Relaxed structures: In2Se3-oct on HfNBr

In the stack, the two sheets are strained by up to about 3% to share a cell.

The stack (Br8Hf8In6N8Se9), relaxed in r2SCAN+rVV10:
39
Lattice="7.0965 0 0 -3.5483 6.1458 0 0 0 30.8408" pbc="T T F"
Br 1.774 1.024 6.957
Br 5.322 1.024 6.957
Br 0 4.097 6.957
Br 3.548 4.097 6.957
Hf 0 0 8.951
Hf 3.548 0 8.95
Hf 1.775 3.073 8.95
Hf 5.322 3.073 8.95
N 0 2.049 9.399
N 3.548 2.048 9.399
N -1.774 5.121 9.399
N 1.774 5.122 9.399
N 0 0 11.129
N 3.549 0.001 11.127
N 1.775 3.073 11.127
N 5.321 3.072 11.127
Hf 0 2.049 11.579
Hf 3.548 2.048 11.582
Hf -1.774 5.121 11.579
Hf 1.774 5.122 11.58
Br -0.004 4.095 13.549
Br 1.778 1.027 13.573
Br 5.323 1.022 13.575
Br 3.547 4.099 13.575
Se 0.31 0.169 17.117
Se 3.857 2.219 17.118
Se 0.314 4.268 17.138
In 2.675 0.169 18.413
In -0.873 2.214 18.413
In 2.68 4.27 18.413
Se 5.041 0.171 20.087
Se 1.493 2.217 20.085
Se -2.055 4.267 20.086
In 5.042 0.169 22.606
In 1.491 2.22 22.604
In -2.058 4.268 22.605
Se 0.311 0.171 23.813
Se 3.857 2.219 23.811
Se 0.308 4.267 23.811
